Relaxed structures from a DFT study of these cases:
- the reaction Zr(HCOO)* + F* + HCOOH(g) → Zr(HCOO)2* + HF(g) at a top Zr atom (originally bonded to 6 F) on β-ZrF4(100)
- the reaction Zr(HCOO)2* + 2 F* → Zr vacancy + ZrF2(HCOO)2(g) at a top Zr atom (originally bonded to 6 F) on β-ZrF4(100)
- the reaction Zr* + 4 F* → Zr vacancy + ZrF4(g) at a top Zr atom (originally bonded to 6 F) on β-ZrF4(100)
- the reaction Zr* + 4 F* + 2 HCOOH(g) → Zr vacancy + ZrF2(HCOO)2(g) + 2 HF(g) at a top Zr atom (originally bonded to 6 F) on β-ZrF4(100)
- the etch reaction ZrF4(s) + 2 HCOOH(g) → ZrF2(HCOO)2(g) + 2 HF(g) of bulk ZrF4 (C2/c)
- a top Zr atom (originally bonded to 6 F) carrying 1 HCOO (the surface has 1 F fewer) on β-ZrF4(100)
- a top Zr atom (originally bonded to 6 F) carrying 2 HCOO (the surface has 2 F fewer) on β-ZrF4(100)

They can include metastable forms and reference structures, such as a clean host or a free molecule. Learned potentials proposed many of the starting structures, and made any amorphous part.

A slab (2 C, 126 F, 2 H, 4 O and 32 Zr atoms), relaxed in r2SCAN+rVV10 with the first 54 atoms held:
166
Lattice="12.5928 0 0 3.1541 12.1914 0 0 0 32.5" pbc="T T F"
F 8.293 0.229 6.013
F 3.203 1.425 6
F 3.574 6.325 6.014
F 11.076 7.521 6
F 10.513 4.226 6.604
F 6.764 6.041 6.618
F 5.794 10.322 6.604
F 14.638 12.137 6.618
F 1.495 4.386 6.896
F 9.369 10.482 6.896
F 5.878 0.895 7.079
F 13.751 6.991 7.079
F 4.005 3.724 7.285
F 11.879 9.819 7.285
Zr 4.113 1.719 7.613
Zr 2.83 5.574 7.57
Zr 11.987 7.815 7.613
Zr 10.704 11.67 7.57
F 10.845 2.102 8.087
F 6.126 8.197 8.088
F 8.74 5.354 8.188
F 4.021 11.45 8.188
F 11.486 5.972 8.32
F 6.767 12.068 8.32
F 4.787 5.819 8.4
F 12.66 11.915 8.4
Zr 11.532 0.152 8.48
Zr 10.416 4.125 8.471
Zr 6.812 6.248 8.48
Zr 5.697 10.221 8.471
F 7.436 0.999 9.049
F 2.662 2.151 9
F 2.717 7.094 9.049
F 10.536 8.247 9.001
F 0.376 1.393 9.327
F 5.309 2.244 9.284
F 8.855 3.015 9.265
F 12.305 3.808 9.312
F 6.688 4.335 9.289
F 8.249 7.488 9.327
F 13.182 8.34 9.285
F 4.135 9.111 9.265
F 7.586 9.904 9.312
F 14.561 10.431 9.289
F 2.225 4.56 9.396
F 10.1 10.656 9.396
F 10.72 0.757 10.428
Zr 7.088 2.545 10.386
Zr 1.327 2.974 10.4
F 10.132 5.055 10.414
F 6.001 6.853 10.428
Zr 2.369 8.641 10.386
Zr 9.201 9.069 10.4
F 5.413 11.15 10.414
F 6.207 0.957 11.444
F 1.835 1.199 11.445
F 9.709 7.277 11.448
F 8.636 1.644 11.508
F 3.094 3.344 11.501
F 5.619 3.475 11.55
F 8.027 4.049 11.479
F 13.402 4.651 11.541
F 14.083 7.059 11.451
F 3.922 7.731 11.482
F 10.957 9.429 11.498
F 13.485 9.584 11.542
F 3.31 10.141 11.46
F 8.663 10.743 11.533
F 12.275 2.465 11.551
F 7.577 8.545 11.569
F 12.211 0.09 12.338
Zr 4.663 11.486 12.336
Zr 10.608 1.463 12.364
F 10.286 3.485 12.387
Zr 9.387 5.389 12.35
F 7.498 6.186 12.382
Zr 5.888 7.563 12.368
F 5.584 9.581 12.354
F 5.103 5.682 12.755
F 11.392 5.678 12.787
F 6.668 11.781 12.775
F 12.956 11.797 12.773
F 2.705 5.195 13.132
F 10.557 11.261 13.121
F 4.616 1.788 13.174
Zr 4.303 3.821 13.17
Zr 13.409 5.997 13.17
F 12.474 7.881 13.155
Zr 12.178 9.91 13.171
Zr 8.678 12.075 13.155
F 1.503 0.664 13.952
F 6.925 1.245 13.965
F 9.329 1.822 14.038
F 11.822 1.854 14.033
F 6.24 3.638 14.049
F 13.106 4.065 14.013
F 9.387 6.748 13.966
F 2.169 7.364 13.995
F 4.575 7.895 13.962
F 14.1 9.755 14.037
F 8.37 10.131 14.029
F 3.939 10.427 13.995
F 2.675 2.86 14.056
F 8.666 4.318 14.084
F 7.089 7.97 14.078
F 10.543 8.922 14.059
F 4.869 0.16 15.1
Zr 0.97 2.32 15.119
Zr 7.797 2.708 15.122
F 4.187 4.622 15.113
F 12.732 6.295 15.136
Zr 8.854 8.4 15.137
Zr 3.11 8.854 15.135
F 12.017 10.684 15.101
F 4.886 9.227 16.134
F 0.207 0.722 16.241
F 8.223 0.918 16.217
F 2.605 1.473 16.207
F 6.056 2.165 16.202
F 8.071 6.756 16.181
F 3.495 7.039 16.182
F 13.935 8.387 16.231
F 12.075 3.121 16.266
F 1.858 3.906 16.274
F 10.494 7.512 16.259
F 9.745 9.98 16.253
F 2.737 10.465 16.344
F 9.441 3.119 16.41
F 7.266 4.261 16.443
F 7.447 9.134 16.486
Zr 4.467 1.092 17.046
Zr 3.336 5.137 17.042
Zr 11.214 11.218 17.05
Zr 12.413 7.275 17.07
F 6.669 11.458 17.166
F 13.26 11.582 17.163
F 4.111 3.193 17.3
F 5.358 5.753 17.282
F 11.594 5.369 17.351
F 14.123 6.115 17.431
F 11.903 9.281 17.381
F 9.342 12.134 17.448
F 10.888 1.513 17.944
Zr 10.788 3.566 17.944
Zr 7.307 5.737 17.873
Zr 15.182 11.9 17.919
Zr 5.988 9.559 17.968
F 9.235 5.159 18.064
F 4.407 10.943 18.257
F 7.12 7.63 18.483
F 4.662 8.349 18.627
O 0.75 1.194 18.853
F 4.269 1.156 18.915
O 12.655 3.334 18.907
F 3.372 5.073 18.923
O 14.518 9.967 18.859
F 11.349 11.345 18.93
F 12.273 7.287 18.952
C 0.849 2.389 19.207
F 6.894 4.796 19.449
F 6.888 10.121 19.53
F 10.016 3.32 19.649
H 1.715 2.659 19.825
C 14.213 10.6 19.902
O 14.464 11.85 19.952
H 13.737 10.101 20.753

A slab (2 C, 126 F, 2 H, 4 O and 32 Zr atoms), relaxed in r2SCAN+rVV10 with the first 54 atoms held:
166
Lattice="12.5928 0 0 3.1541 12.1914 0 0 0 32.5" pbc="T T F"
F 8.293 0.229 6.013
F 3.203 1.425 6
F 3.574 6.325 6.014
F 11.076 7.521 6
F 10.513 4.226 6.604
F 6.764 6.041 6.618
F 5.794 10.322 6.604
F 14.638 12.137 6.618
F 1.495 4.386 6.896
F 9.369 10.482 6.896
F 5.878 0.895 7.079
F 13.751 6.991 7.079
F 4.005 3.724 7.285
F 11.879 9.819 7.285
Zr 4.113 1.719 7.613
Zr 2.83 5.574 7.57
Zr 11.987 7.815 7.613
Zr 10.704 11.67 7.57
F 10.845 2.102 8.087
F 6.126 8.197 8.088
F 8.74 5.354 8.188
F 4.021 11.45 8.188
F 11.486 5.972 8.32
F 6.767 12.068 8.32
F 4.787 5.819 8.4
F 12.66 11.915 8.4
Zr 11.532 0.152 8.48
Zr 10.416 4.125 8.471
Zr 6.812 6.248 8.48
Zr 5.697 10.221 8.471
F 7.436 0.999 9.049
F 2.662 2.151 9
F 2.717 7.094 9.049
F 10.536 8.247 9.001
F 0.376 1.393 9.327
F 5.309 2.244 9.284
F 8.855 3.015 9.265
F 12.305 3.808 9.312
F 6.688 4.335 9.289
F 8.249 7.488 9.327
F 13.182 8.34 9.285
F 4.135 9.111 9.265
F 7.586 9.904 9.312
F 14.561 10.431 9.289
F 2.225 4.56 9.396
F 10.1 10.656 9.396
F 10.72 0.757 10.428
Zr 7.088 2.545 10.386
Zr 1.327 2.974 10.4
F 10.132 5.055 10.414
F 6.001 6.853 10.428
Zr 2.369 8.641 10.386
Zr 9.201 9.069 10.4
F 5.413 11.15 10.414
F 6.214 0.952 11.441
F 1.832 1.196 11.443
F 9.713 7.279 11.447
F 8.639 1.648 11.508
F 12.274 2.463 11.548
F 3.096 3.331 11.492
F 8.027 4.053 11.474
F 13.393 4.648 11.54
F 14.088 7.064 11.463
F 3.922 7.729 11.484
F 10.952 9.439 11.507
F 13.477 9.589 11.531
F 3.307 10.139 11.468
F 8.671 10.744 11.537
F 5.621 3.475 11.552
F 7.58 8.545 11.572
F 12.21 0.087 12.348
Zr 9.385 5.392 12.347
F 5.584 9.576 12.344
Zr 4.665 11.485 12.337
Zr 10.612 1.465 12.365
F 10.287 3.489 12.388
F 7.498 6.191 12.378
Zr 5.885 7.561 12.37
F 5.108 5.681 12.762
F 11.388 5.682 12.785
F 6.671 11.775 12.776
F 12.956 11.797 12.776
F 2.707 5.194 13.089
F 4.61 1.785 13.155
Zr 4.293 3.817 13.163
Zr 13.404 5.988 13.175
F 12.486 7.885 13.157
Zr 12.184 9.91 13.175
F 10.56 11.261 13.16
Zr 8.682 12.079 13.153
F 1.506 0.663 13.947
F 6.93 1.261 13.953
F 9.335 1.823 14.03
F 11.827 1.872 14.03
F 13.131 4.077 14.038
F 9.376 6.75 13.97
F 4.564 7.895 13.969
F 14.138 9.735 13.994
F 8.359 10.136 14.027
F 3.981 10.422 14.01
F 2.68 2.858 14.073
F 6.214 3.638 14.07
F 8.645 4.32 14.067
F 2.159 7.316 14.056
F 7.081 7.974 14.084
F 10.545 8.919 14.055
F 4.891 0.184 15.093
Zr 0.964 2.293 15.149
Zr 7.806 2.709 15.114
F 4.15 4.652 15.098
F 12.671 6.301 15.128
Zr 8.854 8.417 15.132
Zr 3.101 8.865 15.133
F 12.077 10.646 15.119
F 0.201 0.723 16.24
F 8.273 0.906 16.213
F 2.647 1.43 16.196
F 6.087 2.183 16.215
F 8.059 6.783 16.2
F 3.481 7.075 16.246
F 13.908 8.397 16.235
F 4.895 9.169 16.191
F 9.761 10.013 16.227
F 12.085 3.154 16.278
F 1.871 3.838 16.321
F 10.457 7.525 16.265
F 2.763 10.465 16.315
F 9.441 3.159 16.363
F 7.268 4.273 16.443
F 7.47 9.143 16.505
Zr 4.503 1.119 17.045
Zr 3.32 5.132 17.015
Zr 12.383 7.266 17.051
Zr 11.239 11.213 17.079
F 6.806 11.421 17.15
F 5.337 5.727 17.218
F 4.132 3.212 17.321
F 13.287 11.461 17.324
F 11.528 5.394 17.37
F 14.093 6.073 17.354
F 11.861 9.249 17.414
F 9.369 12.17 17.428
F 10.882 1.52 17.844
Zr 10.748 3.555 17.947
Zr 7.269 5.75 17.852
Zr 6 9.661 17.945
Zr 15.217 11.911 18.026
F 9.188 5.188 18.092
F 4.581 11.161 18.129
F 6.83 7.646 18.419
O 0.85 1.358 18.717
O 4.377 8.662 18.834
O 15.019 9.794 18.785
F 4.267 1.145 18.91
F 3.379 5.19 18.905
F 12.427 7.276 18.94
O 12.55 3.399 18.984
F 11.239 11.318 18.953
C 3.13 8.816 19.076
C 0.855 2.516 19.167
F 6.822 4.875 19.456
F 6.9 10.092 19.541
F 9.836 3.221 19.565
H 2.647 7.97 19.586
H 1.721 2.834 19.763
F 14.719 12.104 19.834

A slab (2 C, 126 F, 2 H, 4 O and 32 Zr atoms), relaxed in r2SCAN+rVV10 with the first 54 atoms held:
166
Lattice="12.5928 0 0 3.1541 12.1914 0 0 0 32.5" pbc="T T F"
F 8.293 0.229 6.013
F 3.203 1.425 6
F 3.574 6.325 6.014
F 11.076 7.521 6
F 10.513 4.226 6.604
F 6.764 6.041 6.618
F 5.794 10.322 6.604
F 14.638 12.137 6.618
F 1.495 4.386 6.896
F 9.369 10.482 6.896
F 5.878 0.895 7.079
F 13.751 6.991 7.079
F 4.005 3.724 7.285
F 11.879 9.819 7.285
Zr 4.113 1.719 7.613
Zr 2.83 5.574 7.57
Zr 11.987 7.815 7.613
Zr 10.704 11.67 7.57
F 10.845 2.102 8.087
F 6.126 8.197 8.088
F 8.74 5.354 8.188
F 4.021 11.45 8.188
F 11.486 5.972 8.32
F 6.767 12.068 8.32
F 4.787 5.819 8.4
F 12.66 11.915 8.4
Zr 11.532 0.152 8.48
Zr 10.416 4.125 8.471
Zr 6.812 6.248 8.48
Zr 5.697 10.221 8.471
F 7.436 0.999 9.049
F 2.662 2.151 9
F 2.717 7.094 9.049
F 10.536 8.247 9.001
F 0.376 1.393 9.327
F 5.309 2.244 9.284
F 8.855 3.015 9.265
F 12.305 3.808 9.312
F 6.688 4.335 9.289
F 8.249 7.488 9.327
F 13.182 8.34 9.285
F 4.135 9.111 9.265
F 7.586 9.904 9.312
F 14.561 10.431 9.289
F 2.225 4.56 9.396
F 10.1 10.656 9.396
F 10.72 0.757 10.428
Zr 7.088 2.545 10.386
Zr 1.327 2.974 10.4
F 10.132 5.055 10.414
F 6.001 6.853 10.428
Zr 2.369 8.641 10.386
Zr 9.201 9.069 10.4
F 5.413 11.15 10.414
F 1.829 1.191 11.445
F 9.709 7.286 11.449
F 6.219 0.954 11.453
F 8.641 1.65 11.489
F 3.091 3.334 11.497
F 8.026 4.063 11.451
F 13.388 4.641 11.546
F 14.089 7.051 11.451
F 3.92 7.735 11.487
F 10.958 9.438 11.503
F 13.488 9.576 11.542
F 3.306 10.149 11.468
F 8.67 10.743 11.541
F 12.277 2.46 11.555
F 5.624 3.472 11.561
F 7.57 8.553 11.566
Zr 9.379 5.391 12.341
Zr 4.663 11.488 12.346
F 12.208 0.093 12.376
Zr 10.611 1.466 12.365
F 10.285 3.489 12.388
F 7.494 6.199 12.369
Zr 5.886 7.56 12.367
F 5.575 9.578 12.362
F 12.959 11.782 12.743
F 5.099 5.68 12.758
F 11.385 5.681 12.783
F 6.666 11.772 12.787
F 2.694 5.182 13.112
F 12.484 7.884 13.143
F 10.561 11.261 13.145
F 4.605 1.782 13.153
Zr 4.294 3.813 13.176
Zr 13.399 5.986 13.163
Zr 12.181 9.913 13.173
Zr 8.68 12.08 13.161
F 1.496 0.671 13.957
F 6.91 1.236 13.998
F 9.294 1.779 13.973
F 8.588 4.328 14.003
F 9.374 6.749 13.971
F 2.17 7.33 14.018
F 4.569 7.883 13.972
F 14.119 9.736 14.034
F 8.367 10.141 14.038
F 3.958 10.417 14.028
F 11.807 1.899 14.063
F 2.668 2.847 14.073
F 6.208 3.63 14.089
F 13.101 4.067 14.064
F 7.084 7.977 14.081
F 10.555 8.924 14.065
F 4.859 0.193 15.101
Zr 7.826 2.712 15.12
F 4.153 4.634 15.104
F 12.7 6.31 15.104
Zr 8.855 8.411 15.134
Zr 3.098 8.833 15.128
F 12.07 10.699 15.111
Zr 0.961 2.309 15.168
F 9.611 3.226 16.047
F 12.734 0.638 16.16
F 8.317 0.953 16.247
F 2.621 1.414 16.217
F 6.08 2.213 16.225
F 8.046 6.787 16.215
F 3.5 7.043 16.235
F 13.931 8.344 16.247
F 4.903 9.142 16.175
F 9.768 10.015 16.234
F 1.885 3.874 16.277
F 10.446 7.533 16.255
F 2.759 10.393 16.392
F 12.159 3.052 16.477
F 7.403 4.234 16.517
F 7.477 9.148 16.502
Zr 4.51 1.132 17.046
Zr 3.332 5.127 17.038
Zr 12.363 7.222 17.041
Zr 11.246 11.222 17.066
F 11.493 5.349 17.196
F 5.386 5.635 17.188
F 6.874 11.403 17.186
F 13.304 11.516 17.335
F 6.247 -0.001 17.404
F 4.104 3.2 17.354
F 14.087 6.061 17.396
F 11.905 9.248 17.362
Zr 10.596 3.565 17.912
Zr 7.3 5.745 17.891
Zr 5.992 9.662 17.915
Zr 15.264 11.943 17.925
F 4.619 11.212 18.008
F 10.948 1.501 18.068
F 9.262 5.39 18.198
F 6.734 7.65 18.37
O 0.899 1.469 18.57
F 8.891 2.961 18.578
O 4.269 8.764 18.803
F 4.315 1.116 18.916
F 3.45 5.274 18.915
F 12.3 7.22 18.926
F 11.25 11.256 18.945
O 15.014 10.048 18.96
C 3.085 9.011 19.185
F 11.595 3.774 19.511
F 6.838 5.069 19.58
F 6.775 10.058 19.582
C 0.62 1.205 19.766
H 2.591 8.219 19.763
O 12.422 0.233 20.008
H 1.039 1.786 20.593

A slab (2 C, 126 F, 2 H, 4 O and 32 Zr atoms), relaxed in r2SCAN+rVV10 with the first 54 atoms held:
166
Lattice="12.5928 0 0 3.1541 12.1914 0 0 0 32.5" pbc="T T F"
F 8.293 0.229 6.013
F 3.203 1.425 6
F 3.574 6.325 6.014
F 11.076 7.521 6
F 10.513 4.226 6.604
F 6.764 6.041 6.618
F 5.794 10.322 6.604
F 14.638 12.137 6.618
F 1.495 4.386 6.896
F 9.369 10.482 6.896
F 5.878 0.895 7.079
F 13.751 6.991 7.079
F 4.005 3.724 7.285
F 11.879 9.819 7.285
Zr 4.113 1.719 7.613
Zr 2.83 5.574 7.57
Zr 11.987 7.815 7.613
Zr 10.704 11.67 7.57
F 10.845 2.102 8.087
F 6.126 8.197 8.088
F 8.74 5.354 8.188
F 4.021 11.45 8.188
F 11.486 5.972 8.32
F 6.767 12.068 8.32
F 4.787 5.819 8.4
F 12.66 11.915 8.4
Zr 11.532 0.152 8.48
Zr 10.416 4.125 8.471
Zr 6.812 6.248 8.48
Zr 5.697 10.221 8.471
F 7.436 0.999 9.049
F 2.662 2.151 9
F 2.717 7.094 9.049
F 10.536 8.247 9.001
F 0.376 1.393 9.327
F 5.309 2.244 9.284
F 8.855 3.015 9.265
F 12.305 3.808 9.312
F 6.688 4.335 9.289
F 8.249 7.488 9.327
F 13.182 8.34 9.285
F 4.135 9.111 9.265
F 7.586 9.904 9.312
F 14.561 10.431 9.289
F 2.225 4.56 9.396
F 10.1 10.656 9.396
F 10.72 0.757 10.428
Zr 7.088 2.545 10.386
Zr 1.327 2.974 10.4
F 10.132 5.055 10.414
F 6.001 6.853 10.428
Zr 2.369 8.641 10.386
Zr 9.201 9.069 10.4
F 5.413 11.15 10.414
F 6.19 0.956 11.435
F 9.719 7.281 11.445
F 3.313 10.143 11.45
F 1.838 1.202 11.459
F 8.635 1.64 11.508
F 3.104 3.346 11.485
F 8.028 4.051 11.474
F 13.406 4.648 11.55
F 14.091 7.065 11.462
F 3.926 7.734 11.48
F 10.965 9.43 11.483
F 13.488 9.594 11.541
F 8.66 10.741 11.53
F 12.279 2.464 11.557
F 5.619 3.464 11.558
F 7.582 8.542 11.572
F 12.215 0.089 12.332
Zr 9.39 5.395 12.343
Zr 4.665 11.482 12.338
Zr 10.615 1.464 12.368
F 10.29 3.485 12.379
F 7.501 6.191 12.376
Zr 5.885 7.56 12.372
F 5.593 9.581 12.353
F 5.107 5.677 12.756
F 11.39 5.672 12.793
F 6.671 11.785 12.794
F 12.962 11.798 12.789
F 2.711 5.214 13.12
F 12.462 7.877 13.132
F 10.56 11.264 13.099
Zr 8.685 12.078 13.149
F 4.611 1.787 13.21
Zr 4.286 3.82 13.166
Zr 13.405 5.994 13.187
Zr 12.174 9.903 13.151
F 6.949 1.273 13.914
F 1.49 0.623 13.987
F 9.346 1.838 14.028
F 2.63 2.859 14.006
F 6.226 3.653 14.048
F 13.116 4.091 14.045
F 9.391 6.758 13.965
F 2.145 7.365 14.033
F 4.561 7.886 13.96
F 8.369 10.121 14.018
F 3.918 10.393 13.961
F 11.842 1.833 14.051
F 8.655 4.337 14.055
F 7.085 7.96 14.088
F 10.544 8.926 14.055
F 14.057 9.744 14.066
F 4.989 0.141 15.119
Zr 7.796 2.73 15.085
F 4.157 4.598 15.115
Zr 8.854 8.407 15.139
F 11.957 10.697 15.093
Zr 0.982 2.296 15.151
F 12.708 6.331 15.154
Zr 3.11 8.86 15.155
F 2.735 1.477 16.127
F 4.897 9.202 16.129
F 8.249 0.923 16.174
F 6.099 2.168 16.205
F 12.068 3.198 16.214
F 8.112 6.756 16.196
F 3.483 7.036 16.197
F 9.428 3.177 16.335
F 1.88 3.851 16.32
F 10.517 7.551 16.278
F 13.933 8.432 16.301
F 9.749 10.002 16.257
F 2.799 10.534 16.271
F 0.344 0.812 16.429
F 7.253 4.285 16.414
F 7.451 9.127 16.486
Zr 11.254 11.233 16.999
F 13.284 11.5 17.001
Zr 4.527 1.1 17.051
Zr 3.34 5.127 17.056
Zr 12.417 7.284 17.099
F 6.78 11.463 17.141
F 4.163 3.203 17.332
F 5.353 5.758 17.283
F 11.594 5.383 17.416
F 14.112 6.095 17.413
F 11.871 9.327 17.488
F 9.43 12.146 17.5
F 10.85 1.509 17.696
Zr 10.773 3.531 17.882
Zr 7.307 5.736 17.869
Zr 5.983 9.61 17.963
Zr 15.095 11.808 18.004
F 9.229 5.126 18.082
F 4.511 11.069 18.164
F 7.1 7.617 18.479
F 4.658 8.426 18.653
F 14.8 10.093 18.782
F 4.31 1.147 18.922
O 12.588 3.217 18.927
F 3.368 5.09 18.936
F 12.316 7.306 18.98
O 11.572 11.682 18.98
O 0.411 1.033 19.255
F 6.891 4.78 19.44
C 0.603 2.249 19.471
F 9.911 3.123 19.528
F 6.947 10.126 19.507
O 13.659 12.147 19.678
C 12.448 12.004 19.861
H 1.388 2.515 20.19
H 12.048 12.174 20.866

A molecule (2 C, 2 F, 2 H, 4 O and 1 Zr atoms), relaxed in r2SCAN+rVV10:
11
pbc="F F F"
Zr -0.325 -0.677 0.575
F -2.028 -0.783 1.401
F 0.573 -2.238 1.165
O 0.845 0.723 1.722
C 0.343 1.737 1.125
O -0.518 1.572 0.23
H 0.678 2.741 1.411
O 1.075 -0.42 -1.21
C 0.124 -0.767 -1.948
O -1.01 -1.062 -1.433
H 0.243 -0.826 -3.036

A molecule (2 C, 2 F, 2 H, 4 O and 1 Zr atoms), relaxed in r2SCAN+rVV10:
11
pbc="F F F"
Zr 0.319 0.32 -0.229
F 0.963 1.793 0.772
F 0.785 -0.043 -2.03
O 2.256 -0.715 0.32
C 1.59 -1.574 0.943
O 0.315 -1.485 0.978
H 2.083 -2.406 1.462
O -1.803 -0.005 0.091
C -2.117 1.046 -0.564
O -1.216 1.757 -1.068
H -3.176 1.311 -0.676
